Relaxed structures: amorphous SiO2/HfO2 with an oxide layer of 75% Ga and 25% Ho

Each slab has the added oxide between SiO2 below and HfO2 above. Learned potentials melted, quenched and relaxed it. DFT then relaxed only its middle, for up to 12 steps.

A slab (Ga6Hf24Ho2O108Si24), relaxed in r2SCAN:
164
Lattice="10.5 0 0 0 10.5 0 0 0 29" pbc="T T F"
O 1.267 0.123 5.405
O 0.49 7.967 5.509
O 6.557 0.323 5.599
O 2.345 2.781 5.577
O 9.202 10.196 5.646
O 3.813 0.568 5.717
O 9.549 5.747 5.897
Si 2.338 1.19 6.034
O 5.148 8.707 6.006
Si 0.176 9.542 5.977
O 1.743 5.409 6.062
O 7.135 4.186 6.223
O 4.388 4.452 6.29
Si 0.481 6.482 6.295
O 7.004 6.656 6.318
Si 5.132 10.328 6.262
Si 2.765 4.144 6.432
Si 7.849 10.387 6.53
Si 8.097 5.47 6.598
Si 6.256 7.944 6.937
Si 5.749 4.013 7.113
O 7.51 8.94 7.201
O 1.971 1.234 7.618
O 0.181 9.492 7.591
O 5.652 2.505 7.667
O 7.8 0.941 7.792
O 5.297 0.058 7.888
O 0.517 6.892 7.869
O 2.685 3.723 8.002
O 8.501 5.274 8.174
O 5.387 7.601 8.268
Si 6.307 1.23 8.439
O 5.978 4.854 8.504
Si 2.272 2.344 8.747
Si 0.326 8.301 8.659
Si 7.285 5.312 9.332
O 3.483 1.687 9.586
O 1.722 8.086 9.61
O 1.211 2.987 9.837
Si 5.546 7.613 9.849
O 9.687 8.406 9.841
O 6.388 1.181 10.037
O 6.916 6.729 10.057
O 4.171 6.963 10.326
O 5.731 9.117 10.421
O 7.521 4.305 10.576
O 2.111 5.497 10.595
Si 2.581 7.117 10.659
Si 1.791 3.983 11.02
Si 5.876 0.072 11.107
Si 3.233 1.511 11.174
O 1.887 0.65 11.383
Si 9.751 8.216 11.478
O 4.465 0.615 11.724
O 2.984 3.064 11.689
O 10.363 6.732 11.795
O 2.557 7.73 12.13
O 0.626 4.134 12.211
Si 7.338 4.4 12.191
O 8.291 8.213 12.179
O 0.165 9.332 12.186
O 6.89 10.399 12.346
Si 0.997 0.132 12.646
O 6.967 2.907 12.756
O 8.786 4.851 12.757
Si 10.259 5.47 12.774
O 6.257 5.387 12.859
O 10.428 1.249 13.082
Si 7.134 8.932 13.052
O 5.728 8.198 13.261
Ga 0.291 2.826 13.808
Ho 3.627 8.522 13.761
O 2.142 10.415 13.826
O 4.599 2.26 13.941
Si 6.13 2.592 14.109
O 0.325 5.613 14.285
O 1.941 2.987 14.502
Ga 6.457 5.738 14.64
O 7.637 9.25 14.597
O 6.896 1.357 14.92
Hf 3.131 1.389 15.034
O 9.482 3.409 14.951
O 8.141 6.452 15.052
O 2.634 7.204 15.125
O 6.452 3.784 15.248
O 4.442 10.232 15.233
Ga 6.218 10.178 15.479
Ho 2.528 4.927 15.665
O 5.028 6.2 15.652
O 10.44 8.897 15.791
Hf 9.567 5.322 15.979
Hf 8.238 2.356 16.193
Ga 1.391 7.854 16.211
O 9.376 0.833 16.355
O 3.778 2.98 16.404
Hf 8.585 8.381 16.351
O 1.997 0.999 16.719
O 0.756 6.228 16.897
O 6.812 9.303 17.019
Ga 5.359 3.51 17.226
O 1.396 3.869 17.247
O 8.557 4.077 17.202
O 8.712 6.658 17.403
O 6.603 2.11 17.534
Ga 4.866 6.402 17.493
Hf 0.204 10.403 17.496
O 1.893 8.981 17.594
O 3.261 5.556 17.701
O 6.095 5.053 17.993
Hf 2.416 2.397 18.122
O 9.21 9.241 18.095
O 4.886 7.934 18.488
O 0.134 1.692 18.587
O 4.34 2.764 18.828
Hf 1.509 5.534 18.797
Hf 8.003 5.406 18.851
O 10.044 4.922 19.131
Hf 3.163 9.044 19.135
Hf 6.658 9 19.063
O 4.951 10.336 19.104
Hf 5.862 1.565 19.344
O 2.342 0.302 19.62
O 7.42 0.268 19.739
O 1.769 3.666 19.731
O 2.27 7.248 19.692
O 7.448 7.229 19.678
Hf 10.101 3.005 19.843
O 7.981 3.523 19.77
O 6.133 5.494 21.348
O 0.889 1.994 21.357
O 6.135 2 21.363
O 0.881 5.498 21.361
O 0.882 8.988 21.363
O 6.136 8.989 21.356
O 3.407 5.493 21.549
O 3.413 1.992 21.556
O 8.662 1.996 21.551
O 8.66 5.496 21.56
O 3.41 8.992 21.551
O 8.661 8.997 21.564
Hf 2.298 0.242 21.842
Hf 7.549 0.246 21.846
Hf 2.297 3.743 21.84
Hf 7.546 3.746 21.841
Hf 2.292 7.243 21.845
Hf 7.548 7.245 21.841
Hf 4.881 1.993 22.945
Hf 10.133 1.996 22.94
Hf 4.883 5.493 22.933
Hf 10.131 5.495 22.948
Hf 4.881 8.99 22.938
Hf 10.133 8.994 22.95
O 0.926 0.245 23.313
O 6.175 0.242 23.314
O 0.926 3.746 23.313
O 6.176 3.75 23.313
O 0.925 7.245 23.323
O 6.174 7.24 23.309
O 3.735 0.241 23.369
O 8.986 0.252 23.375
O 3.735 3.744 23.366
O 8.984 3.744 23.37
O 3.734 7.243 23.365
O 8.983 7.246 23.375

A slab (Ga6Hf24Ho2O108Si24), relaxed in r2SCAN:
164
Lattice="10.5 0 0 0 10.5 0 0 0 29" pbc="T T F"
O 7.506 3.908 5.248
O 5.923 6.235 5.438
O 10.264 2.8 5.526
Si 8.931 3.667 6.035
Si 6.281 4.722 6.01
O 4.933 3.802 6.081
O 3.517 6.931 6.067
O 5.306 8.948 6.08
O 1.143 0.468 6.156
O 2.437 2.69 6.162
O 9.44 5.187 6.344
Si 5.055 7.336 6.304
O 4.754 1.205 6.374
Si 0.943 2.064 6.441
O 1.452 8.335 6.562
Si 3.985 2.627 6.711
O 1.377 5.684 6.887
Si 4.836 10.209 7.038
Si 2.263 7.018 7.07
Si 1.723 9.815 7.141
O 8.547 2.899 7.417
O 6.855 5.044 7.499
O 3.308 9.922 7.466
Si 10.419 5.594 7.566
O 5.298 7.05 7.891
O 0.447 2.175 8.011
O 3.798 2.827 8.315
O 10.167 6.987 8.342
O 5.816 10.239 8.344
Si 6.586 6.3 8.483
O 7.691 7.498 8.548
Si 9.658 3 8.596
O 1.031 9.946 8.562
O 10.247 4.505 8.748
O 2.628 7.058 8.651
Si 9.054 7.555 9.352
O 9.335 9.105 9.627
Si 6.026 0.056 9.905
Si 3.942 2.443 9.928
O 6.157 5.761 9.945
Si 0.38 9.483 9.947
O 9.072 2.629 10.021
O 4.835 1.125 10.188
Si 2.404 7.301 10.202
O 0.929 7.949 10.512
O 7.429 0.473 10.614
O 2.475 2.279 10.586
O 5.764 9.148 10.639
O 8.907 6.657 10.657
O 3.235 8.599 10.719
O 2.931 5.96 10.902
O 4.703 3.496 11.016
Ga 4.724 5.602 11.009
O 0.473 10.358 11.241
Si 9.336 3.086 11.559
Si 4.551 8.752 11.58
O 0.403 3.441 11.739
Si 1.811 2.71 12.022
O 8.583 4.46 12
Si 8.979 6.033 12.125
O 4.948 7.3 12.14
Si 7.963 0.444 12.18
O 8.765 1.833 12.399
O 10.442 6.383 12.73
Si 4.524 3.543 12.792
O 2.899 3.655 12.8
O 5.203 5.036 12.815
O 8.756 9.629 12.826
O 4.292 9.814 12.764
Ho 0.482 8.895 12.85
O 1.498 1.513 13.004
O 7.854 6.87 13.037
O 6.638 0.512 13.113
Ga 6.082 6.632 13.417
Si 5.482 10.142 13.818
O 5.111 2.665 13.958
O 6.168 8.633 14.125
Ga 8.294 8.492 14.333
O 1.479 9.913 14.384
Si 1.092 0.959 14.473
Ga 10.48 6.184 14.62
O 9.962 1.105 14.746
O 10.017 7.986 14.703
O 8.942 5.267 14.912
O 4.989 0.27 15.174
O 1.5 5.372 15.267
O 6.001 6.256 15.263
O 1.785 1.972 15.528
O 7.27 3.136 15.844
Ho 3.648 5.897 15.984
Hf 5.439 2.08 16.052
Ga 5.898 8.075 16.083
O 7.671 8.585 16.119
Hf 7.574 5.073 16.19
O 4.041 8.103 16.243
Hf 8.925 1.729 16.261
O 3.9 3.664 16.328
Hf 1.407 3.621 16.498
O 7.115 0.848 16.746
O 10.019 3.258 16.828
O 9.488 0.174 17.477
O 4.612 0.751 17.617
O 8.601 5.833 17.622
O 2.415 5.397 17.719
O 5.201 5.681 17.711
Hf 3.717 9.439 17.834
O 1.943 10.27 17.904
Hf 7.639 9.787 17.979
O 5.73 2.962 18.136
O 5.938 8.473 18.082
O 2.032 2.885 18.248
Hf 3.953 3.973 18.432
Ga 0.165 9.595 18.496
O 0.716 7.824 18.603
O 8.881 8.581 18.97
O 3.576 7.897 19.141
Hf 9.128 6.635 19.333
Hf 5.434 6.81 19.339
Hf 2.161 1.274 19.442
Hf 5.417 1.426 19.412
Hf 1.983 6.554 19.37
O 7.019 0.201 19.674
O 3.809 0.049 19.844
O 0.461 0.247 19.918
O 3.823 2.611 19.898
O 0.272 5.532 19.873
O 3.859 5.451 19.905
O 7.232 5.992 19.86
O 2.029 1.44 21.544
O 5.53 1.444 21.544
O 9.03 1.439 21.545
O 2.028 6.688 21.528
O 5.525 6.692 21.527
O 9.032 6.688 21.531
O 2.029 4.158 21.728
O 5.53 4.163 21.73
O 9.033 4.158 21.726
O 2.028 9.413 21.735
O 5.53 9.417 21.738
O 9.028 9.413 21.735
Hf 0.279 0.027 22.026
Hf 3.779 0.027 22.026
Hf 7.28 0.028 22.028
Hf 0.281 5.275 22.009
Hf 3.779 5.274 22.009
Hf 7.282 5.275 22.007
Hf 2.03 2.69 23.126
Hf 5.531 2.692 23.125
Hf 9.031 2.692 23.125
Hf 2.028 7.934 23.117
Hf 5.528 7.935 23.117
Hf 9.029 7.936 23.118
O 0.282 1.393 23.502
O 3.78 1.393 23.501
O 7.28 1.395 23.503
O 0.279 3.837 23.544
O 3.778 3.836 23.542
O 7.283 3.837 23.54
O 0.282 6.639 23.486
O 3.777 6.637 23.485
O 7.277 6.64 23.481
O 0.277 9.08 23.548
O 3.777 9.079 23.546
O 7.28 9.081 23.55

A slab (Ga6Hf24Ho2O108Si24), relaxed in r2SCAN:
164
Lattice="10.5 0 0 0 10.5 0 0 0 29" pbc="T T F"
O 0.204 5.249 5.372
O 2.096 7.242 5.505
O 9.776 2.42 5.627
O 10 7.893 5.728
O 7.37 8.236 5.71
O 7.091 1.838 5.772
O 4.869 7.239 5.841
O 8.949 10.359 5.836
Si 0.604 6.722 5.992
Si 10.411 3.842 6.209
Si 8.625 1.405 6.258
Si 3.409 7.758 6.35
Si 8.78 8.806 6.309
O 4.255 3.054 6.377
O 3.461 9.398 6.374
Si 6.324 7.329 6.563
Si 5.748 2.313 6.66
O 1.421 3.504 6.792
O 7.015 5.874 6.752
O 9.135 4.276 7.122
O 5.224 0.851 7.181
Si 2.862 2.906 7.299
Si 3.783 0.12 7.405
O 2.651 1.291 7.368
O 6.499 3.457 7.532
Si 7.624 4.631 7.576
O 0.657 6.54 7.61
O 3.221 7.095 7.828
O 8.755 1.414 7.902
O 6.136 8.044 8.026
O 8.639 8.682 7.957
Si 1.826 6.92 8.651
O 3.176 3.6 8.757
Si 7.291 8.768 8.916
O 3.758 9.966 8.867
O 7.843 4.937 9.14
O 7.026 10.352 9.164
Si 7.928 1.221 9.306
O 1.637 8.32 9.42
O 6.965 2.458 9.799
O 2.439 5.811 9.772
O 1.246 0.29 9.894
Si 3.547 4.582 9.945
O 5.204 4.684 9.923
Si 2.443 9.675 9.867
Si 6.754 4.082 10.065
O 9.152 1.144 10.347
O 7.633 8.056 10.313
Si 10.428 0.299 10.875
O 9.895 9.291 11.078
O 3.22 3.818 11.353
O 2.988 9.578 11.385
Si 8.779 8.165 11.487
O 7.24 4.331 11.566
O 9.562 6.79 11.72
O 0.365 1.018 12.26
O 4.227 7.88 12.82
O 8.013 8.659 12.838
Si 3.028 4.008 12.928
Si 3.142 9.081 12.909
Si 7.078 4.848 13.057
O 6.264 6.239 13.108
O 1.471 4.351 13.334
O 8.053 1.887 13.446
O 3.844 5.312 13.405
Ho 10.459 5.978 13.405
O 1.74 8.44 13.481
Ga 9.736 1.296 13.596
Si 4.771 6.608 13.635
O 8.528 4.974 13.773
O 6.268 3.739 13.943
O 3.224 2.758 13.961
O 3.572 10.244 13.954
Si 6.997 2.405 14.531
Ga 8.665 8.848 14.475
O 9.575 10.38 14.74
O 10.15 7.732 14.782
O 5.828 1.422 15.03
Si 1.238 8.148 15.027
O 0.351 1.961 15.087
O 4.861 6.964 15.204
Hf 3.943 1.141 15.29
Hf 1.467 3.538 15.281
O 10.457 4.803 15.406
O 1.935 6.788 15.508
Ga 8.686 4.595 15.691
O 7.434 8.909 15.848
O 7.853 2.873 15.88
Ga 6.411 7.385 15.93
O 1.454 9.523 15.938
Ga 0.111 0.397 16.184
O 7.552 5.96 16.168
O 2.911 2.581 16.389
O 3.933 0.287 17.225
O 9.196 0.458 17.461
O 1.302 4.063 17.624
Ho 2.237 6.2 17.616
O 8.962 4.317 17.701
O 3.599 7.9 17.725
O 6.615 0.756 17.811
O 1.221 0.856 17.772
O 6.272 7.632 17.8
O 6.398 4.166 17.925
O 8.782 7.667 17.934
O 1.002 7.923 17.893
Hf 7.648 2.523 18.01
Hf 7.722 9.435 17.997
Hf 2.426 9.478 18.035
Ga 2.259 2.472 18.156
Hf 7.686 5.945 18.259
O 3.901 2.482 19.044
O 3.923 5.74 19.014
Hf 5.069 0.669 19.147
Hf 10.288 0.698 19.329
Hf 10.387 4.251 19.256
Hf 4.883 7.7 19.263
O 9.138 2.422 19.357
Hf 5.053 4.169 19.381
Hf 10.213 7.718 19.361
O 6.365 9.423 19.635
O 9.083 9.549 19.558
O 3.839 9.58 19.559
O 1.123 5.939 19.676
O 9.133 5.883 19.672
O 6.381 2.402 19.763
O 1.157 2.494 19.766
O 6.331 5.991 19.815
O 1.159 9.581 19.761
O 5.231 0.717 21.417
O 10.482 0.718 21.416
O 5.231 4.217 21.419
O 10.481 4.216 21.414
O 5.231 7.716 21.415
O 10.48 7.722 21.415
O 2.51 0.721 21.61
O 7.76 0.714 21.616
O 2.51 4.22 21.612
O 7.758 4.213 21.612
O 2.509 7.722 21.608
O 7.759 7.718 21.614
Hf 1.395 2.47 21.899
Hf 6.644 2.464 21.902
Hf 1.395 5.971 21.896
Hf 6.645 5.965 21.901
Hf 1.392 9.471 21.897
Hf 6.644 9.466 21.902
Hf 3.978 0.718 23.002
Hf 9.232 0.716 23.004
Hf 3.981 4.219 23.004
Hf 9.232 4.215 22.999
Hf 3.979 7.72 22.999
Hf 9.231 7.719 23.002
O 0.027 2.47 23.372
O 2.833 2.47 23.428
O 5.276 2.466 23.376
O 8.085 2.467 23.429
O 0.027 5.971 23.369
O 2.835 5.971 23.423
O 5.277 5.97 23.375
O 8.087 5.965 23.424
O 0.023 9.471 23.371
O 2.828 9.47 23.427
O 5.269 9.466 23.369
O 8.08 9.467 23.435

A slab (Ga6Hf24Ho2O108Si24), relaxed in r2SCAN:
164
Lattice="10.5 0 0 0 10.5 0 0 0 29" pbc="T T F"
O 7.592 0.254 5.372
O 5.003 0.852 5.363
O 8.409 8.034 5.377
O 2.281 0.068 5.649
O 10.147 10.115 5.598
O 7.334 5.437 5.75
O 4.732 4.597 5.812
O 6.743 2.852 5.918
Si 8.635 9.6 5.9
Si 6.46 1.243 6.032
O 3.147 2.494 6.116
O 2.041 4.934 6.086
Si 3.574 0.929 6.161
O 9.927 5.965 6.182
Si 8.407 6.592 6.208
Si 6.264 4.363 6.367
Si 3.355 4.049 6.5
Si 0.918 10.482 6.547
Si 0.693 5.272 6.953
O 0.814 1.424 7.269
O 8.428 9.501 7.509
O 3.861 0.274 7.636
O 6.341 0.931 7.625
O 0.218 3.897 7.618
O 7.872 6.981 7.7
O 5.873 8.886 7.816
O 0.94 9.397 7.751
O 6.105 4.55 7.999
O 3.555 4.084 8.126
O 1.153 6.205 8.181
Si 7.405 8.448 8.204
Si 5.293 10.36 8.277
Si 0.314 2.493 8.359
O 9.287 2.164 8.752
Si 4.897 4.13 9.04
Si 0.772 9.499 9.349
O 3.693 8.223 9.605
O 1.235 2.542 9.719
O 4.843 5.601 9.741
Si 1.129 6.502 9.777
O 7.305 8.297 9.832
O 10.011 10.381 9.811
O 0.598 8.017 9.94
O 2.122 10.225 9.894
O 4.936 10.445 9.861
Si 9.059 1.19 10.055
O 5.207 3.054 10.173
Si 3.581 9.673 10.336
Si 4.05 6.818 10.368
O 7.588 0.894 10.517
O 0.134 5.53 10.62
O 2.535 6.275 10.574
O 9.765 1.995 11.327
Si 0.822 2.345 11.28
Si 6.735 7.75 11.259
O 5.151 7.397 11.431
O 7.61 6.469 11.708
Si 5.389 3.374 11.798
O 3.529 9.815 11.96
O 1.755 1.252 12.066
O 6.897 3.945 12.079
O 1.157 3.674 12.203
Si 0.296 5.123 12.192
O 4.16 4.24 12.335
O 6.989 8.938 12.356
Ho 7.074 0.729 12.545
O 5.222 1.953 12.603
O 1.157 8.975 12.618
O 9.325 4.758 12.744
Si 7.753 5.193 12.713
Si 2.151 10.246 12.73
O 1.164 6.215 13.031
O 9.106 10.398 13.249
Ho 3.126 2.76 13.432
Ga 8.398 8.709 13.533
O 9.638 7.479 13.619
Si 0.729 7.701 13.612
O 2.388 0.272 14.24
O 7.229 5.571 14.189
O 7.745 1.709 14.554
Ga 8.959 0.362 15.031
O 1.387 8.1 15.028
O 2.633 3.669 15.2
O 7.752 9.288 15.178
O 5.399 3.68 15.484
O 5.395 7.414 15.725
Ga 1.613 9.822 15.685
Hf 6.351 5.5 15.968
O 10.437 0.082 16.11
O 5.54 0.687 16.169
Hf 6.72 2.263 16.175
Ga 6.905 8.445 16.585
Hf 3.686 3.604 16.772
Ga 4.002 7.971 16.794
O 3.098 9.628 16.802
O 7.537 4.109 16.995
O 10.356 4.812 16.971
O 8.472 1.687 17.211
O 7.447 6.704 17.266
O 4.688 5.382 17.386
O 2.888 1.816 17.453
O 2.494 7.148 17.547
Ga 1.19 5.732 17.744
Hf 4.483 0.41 17.811
O 5.408 8.964 17.837
O 8.078 9.387 17.795
O 5.282 2.482 17.915
Hf 9.316 3.487 17.893
Hf 9.621 0.221 18.223
O 2.28 4.287 18.185
O 0.802 9.781 18.635
O 0.186 2.096 18.693
O 0.45 6.741 19.099
Hf 2.121 2.359 19.235
Hf 7.644 5.955 19.227
Hf 1.662 8.173 19.297
O 5.963 0.504 19.409
Hf 4.493 5.716 19.365
O 5.958 7.064 19.518
Hf 6.988 9.188 19.473
O 8.81 4.242 19.646
O 6.16 4.44 19.617
O 3.407 0.846 19.767
O 8.593 0.193 19.918
Hf 5.645 2.516 19.873
O 3.793 3.671 19.948
O 3.418 7.373 19.941
O 8.434 7.611 19.931
O 2.046 2.213 21.519
O 7.295 2.216 21.53
O 2.044 5.717 21.523
O 7.291 5.719 21.535
O 2.042 9.208 21.519
O 7.289 9.212 21.532
O 4.575 2.212 21.72
O 9.822 2.214 21.724
O 4.574 5.712 21.717
O 9.82 5.714 21.724
O 4.571 9.21 21.725
O 9.818 9.209 21.728
Hf 3.462 0.461 22.002
Hf 8.71 0.461 22.013
Hf 3.46 3.961 22.001
Hf 8.708 3.962 22.016
Hf 3.457 7.46 22.004
Hf 8.704 7.462 22.018
Hf 0.8 2.21 23.107
Hf 6.045 2.211 23.113
Hf 0.795 5.71 23.109
Hf 6.039 5.711 23.117
Hf 0.798 9.208 23.108
Hf 6.043 9.21 23.117
O 2.093 0.458 23.473
O 4.898 0.462 23.536
O 7.34 0.463 23.485
O 10.153 0.462 23.536
O 2.093 3.957 23.476
O 4.896 3.964 23.533
O 7.339 3.959 23.491
O 10.152 3.964 23.538
O 2.093 7.463 23.483
O 4.896 7.458 23.536
O 7.34 7.466 23.496
O 10.151 7.458 23.54

A slab (Ga6Hf24Ho2O108Si24), relaxed in r2SCAN:
164
Lattice="10.5 0 0 0 10.5 0 0 0 29" pbc="T T F"
O 1.678 7.81 5.301
O 2.26 10.498 5.534
O 1.025 2.388 5.744
O 1.518 5.007 5.799
O 9.948 6.637 5.766
O 4.038 8.484 5.953
O 7.526 5.428 6.072
Si 1.042 6.544 6.082
Si 2.509 8.99 6.059
Si 2.102 1.363 6.409
O 3.497 2.172 6.399
O 5.216 6.1 6.434
O 5.747 3.474 6.474
Si 0.705 3.779 6.518
O 9.637 4.157 6.492
O 5.687 0.768 6.559
Si 9.001 5.64 6.62
Si 6.244 4.941 6.92
Si 4.978 2.168 7.013
Si 4.938 7.596 6.962
O 6.199 8.6 7.234
O 2.074 9.091 7.612
O 1.365 6.654 7.681
Si 6.011 10.142 7.7
O 1.629 1.094 7.957
O 0.963 3.523 8.121
O 8.922 6.267 8.112
O 4.189 7.248 8.33
O 7.383 0.137 8.368
O 9.574 1.588 8.417
O 6.573 4.87 8.527
Si 1.471 7.997 8.607
O 4.911 2.234 8.656
O 4.709 10.22 8.726
Si 0.591 2.062 8.761
O 10.448 8.305 9.034
Si 8.236 1.189 9.236
O 7.348 2.508 9.262
Si 9.594 6.945 9.452
Si 4.426 1.027 9.675
Si 6.921 3.925 9.784
Si 3.92 7.316 9.914
O 2.304 7.613 9.917
O 2.932 0.854 10.343
O 0.135 6.055 10.345
O 0.597 2.129 10.366
O 8.362 7.235 10.49
O 8.133 4.613 10.616
O 4.002 5.839 10.571
O 8.748 0.914 10.759
O 5.65 3.845 10.772
O 4.466 8.356 10.997
O 5.08 1.139 11.193
Si 10.063 1.572 11.502
Si 7.947 5.994 11.465
Ga 1.488 6.404 11.496
Si 5.098 5.124 11.569
O 6.369 6.115 11.833
Si 3.57 0.911 11.895
O 0.249 0.466 12.45
O 1.436 4.869 12.537
O 2.224 7.7 12.471
Si 3.687 8.415 12.497
O 9.816 2.794 12.568
O 3.495 10.02 12.725
O 2.833 2.031 12.821
O 8.868 5.857 12.806
O 4.34 4.723 12.906
Ga 10.184 4.501 13.051
Ga 2.806 3.827 13.542
O 4.589 7.6 13.526
Hf 0.849 1.293 14.153
O 6.581 0.498 14.528
Ga 4.533 6.139 14.572
O 1.546 3.083 14.801
O 10.086 4.757 14.898
O 6.266 5.515 14.906
O 5.881 2.956 15.043
O 3.156 5 15.048
O 9.679 8.389 15.005
Ho 8.41 6.544 15.097
O 9.609 1.571 15.193
O 1.462 10.257 15.155
Si 5.646 1.384 15.473
O 7 8.21 15.477
Ho 8.278 10.103 15.472
O 4.022 1.386 15.639
O 4.548 9.383 15.577
Ga 9.358 3.254 15.871
Si 6.32 4.221 15.9
Ga 3.104 10.356 16.009
Hf 1.486 4.707 16.24
O 7.883 4.204 16.321
Si 5.595 8.425 16.253
O 4.738 7.004 16.4
O 1.551 6.637 16.477
Hf 0.445 8.331 16.589
O 6.409 1.184 16.956
O 9.379 6.682 17.019
O 10.419 3.639 17.348
O 5.488 4.399 17.299
O 2.255 9.286 17.334
O 9.561 9.85 17.31
O 6.109 9.052 17.7
O 2.699 4.393 17.859
Hf 4.091 6.082 18.127
O 2.987 1.161 18.527
O 6.061 6.363 18.772
O 0.322 8.001 18.76
Hf 6.329 1.09 18.898
Hf 9.481 6.522 18.945
O 7.742 2.668 19.048
O 3.947 7.817 19.115
Hf 6.332 4.237 19.229
Hf 2.805 9.78 19.166
Hf 2.959 2.973 19.328
Hf 9.627 9.578 19.266
O 5.079 2.547 19.383
Hf 9.886 3.442 19.355
O 8.192 7.976 19.499
Hf 6.077 8.236 19.472
O 0.398 5.21 19.637
O 1.026 2.564 19.734
O 7.861 0.033 19.784
O 4.355 4.905 19.814
O 8.178 5.081 19.772
O 4.824 10.242 19.773
O 0.941 10.321 19.838
O 2.734 3.867 21.442
O 6.236 3.867 21.443
O 9.737 3.869 21.445
O 2.736 9.117 21.431
O 6.233 9.12 21.431
O 9.736 9.123 21.429
O 2.735 1.144 21.625
O 6.235 1.144 21.629
O 9.735 1.148 21.627
O 2.736 6.391 21.636
O 6.237 6.392 21.635
O 9.736 6.394 21.625
Hf 0.985 0.029 21.913
Hf 4.484 0.028 21.911
Hf 7.985 0.03 21.912
Hf 0.985 5.277 21.926
Hf 4.486 5.277 21.927
Hf 7.986 5.276 21.927
Hf 2.735 2.61 23.021
Hf 6.235 2.61 23.023
Hf 9.736 2.61 23.025
Hf 2.736 7.866 23.018
Hf 6.237 7.866 23.017
Hf 9.736 7.864 23.012
O 0.985 1.46 23.444
O 4.484 1.461 23.442
O 7.985 1.461 23.445
O 0.987 3.903 23.398
O 4.484 3.903 23.396
O 7.984 3.903 23.399
O 0.981 6.716 23.447
O 4.486 6.716 23.45
O 7.989 6.717 23.447
O 0.984 9.155 23.384
O 4.484 9.157 23.385
O 7.982 9.156 23.381

A slab (Ga6Hf24Ho2O108Si24), relaxed in r2SCAN:
164
Lattice="10.5 0 0 0 10.5 0 0 0 29" pbc="T T F"
O 0.426 2.668 5.23
O 5.72 2.302 5.295
O 3.056 2.138 5.352
O 8.345 2.953 5.382
O 6.562 4.777 5.861
Si 6.883 3.196 5.99
Si 4.426 1.811 6.143
Si 9.728 3.36 6.09
Si 1.737 2.535 6.186
O 10.031 4.957 6.215
O 4.343 6.039 6.185
O 3.531 8.483 6.263
O 1.696 6.511 6.364
O 4.562 0.267 6.519
Si 3.181 6.99 6.765
Si 5.746 5.693 6.909
O 1.871 3.975 6.954
Si 0.891 5.282 7.056
O 1.403 1.349 7.262
O 6.633 6.939 7.397
Si 4.098 9.515 7.386
O 4.299 2.592 7.566
O 6.863 2.815 7.585
O 9.836 2.84 7.645
O 9.449 0.381 8.12
Si 0.095 1.511 8.217
O 5.412 4.876 8.271
O 5.341 8.984 8.275
Si 5.512 3.273 8.385
O 3.284 7.019 8.399
O 7.892 8.933 8.447
O 2.936 9.624 8.537
O 0.522 5.616 8.594
Si 6.588 8.017 8.601
O 10.176 8.129 8.631
Si 9.275 9.456 8.933
Si 0.325 6.936 9.52
Si 2.938 8.227 9.45
O 0.518 1.775 9.781
O 5.668 2.962 9.954
O 6.383 7.393 10.054
O 1.566 7.761 10.139
O 9.256 9.706 10.51
O 3.927 8.275 10.691
O 10.128 6.206 10.805
Si 5.448 8.134 11.173
O 5.972 9.663 11.286
Si 0.486 2.042 11.383
Si 5.54 3.211 11.557
O 10.474 3.597 11.709
O 3.987 3.645 11.801
O 1.925 5.319 11.842
Si 0.307 5.2 11.883
O 1.941 1.775 12.089
Si 9.259 10.057 12.077
O 10.126 0.92 12.158
O 5.909 1.754 12.18
O 6.372 4.487 12.188
O 5.445 7.1 12.405
Si 6.293 0.195 12.517
O 7.923 6.625 12.563
O 7.884 0.035 12.729
Si 3.08 4.6 12.726
O 9.718 8.657 12.816
Si 6.466 5.952 12.948
O 10.28 5.924 13.318
Si 9.154 7.241 13.393
Si 2.232 1.964 13.678
O 2.208 3.614 13.799
O 3.844 5.43 13.834
O 5.593 10.019 13.775
O 3.714 1.479 14.165
O 6.432 5.909 14.56
O 1.189 1.34 14.709
Ga 4.105 10.127 14.727
O 6.687 2.122 14.983
O 8.845 7.349 14.981
O 2.808 8.981 14.968
Ga 3.081 4.698 15.434
Ga 4.995 2.102 15.509
O 9.504 3.164 15.579
Ho 10.451 5.332 15.618
O 2.106 6.261 15.783
O 4.538 3.774 16.1
Ga 3.231 7.673 16.134
Ga 7.976 2.259 16.159
Hf 7.142 6.787 16.154
O 4.78 0.383 16.34
Hf 0.379 1.959 16.398
O 1.528 3.82 16.355
O 8.498 5.318 16.475
O 5.14 7.828 16.462
O 9.029 0.811 16.794
O 7.285 8.353 17.726
Hf 5.186 9.5 17.839
O 0.978 0.737 17.934
O 7.292 3.024 17.875
O 3.102 8.428 17.925
O 0.04 5.722 17.962
O 6.763 5.798 18.005
O 3.39 5.666 18.057
O 10.381 3.158 18.193
O 10.373 8.671 18.177
O 3.24 3.064 18.253
Ho 5.109 4.336 18.261
Hf 8.699 9.772 18.255
Hf 1.728 4.498 18.439
Hf 8.745 4.61 18.358
O 6.668 0.254 18.561
Ga 1.974 9.842 18.791
O 3.803 0.141 18.86
Hf 7.167 1.891 19.628
Hf 3.449 7.045 19.593
Hf 6.87 7.124 19.613
Hf 10.462 7.222 19.564
O 8.924 0.717 19.677
Hf 0.119 1.796 19.719
Hf 3.348 1.833 19.738
O 8.697 6.042 19.747
O 5.238 8.479 19.776
O 1.668 6.006 19.877
O 5.289 2.802 19.97
O 5.164 5.929 19.96
O 1.641 3.275 20.144
O 8.647 3.288 20.112
O 1.726 8.498 20.101
O 8.577 8.547 20.068
O 1.694 0.674 20.26
O 3.448 2.109 21.761
O 6.956 2.107 21.765
O 10.446 2.109 21.764
O 3.447 7.361 21.754
O 6.951 7.356 21.756
O 10.445 7.36 21.754
O 6.949 9.884 21.945
O 10.445 9.887 21.948
O 3.445 4.633 21.957
O 6.948 4.633 21.957
O 10.444 4.634 21.956
O 3.45 9.887 21.95
Hf 1.694 3.519 22.247
Hf 5.196 3.521 22.248
Hf 1.696 8.773 22.234
Hf 5.198 8.77 22.238
Hf 8.697 8.766 22.234
Hf 8.696 3.516 22.251
Hf 6.949 0.849 23.343
Hf 3.449 0.856 23.343
Hf 10.446 0.852 23.344
Hf 3.444 6.109 23.341
Hf 6.947 6.106 23.343
Hf 10.445 6.108 23.34
O 1.698 2.146 23.718
O 5.196 2.147 23.718
O 8.697 2.143 23.726
O 1.693 7.4 23.706
O 5.193 7.401 23.712
O 8.697 7.398 23.712
O 1.694 4.959 23.771
O 5.196 4.961 23.77
O 8.694 4.957 23.773
O 1.696 10.205 23.763
O 5.201 10.205 23.766
O 8.695 10.2 23.764
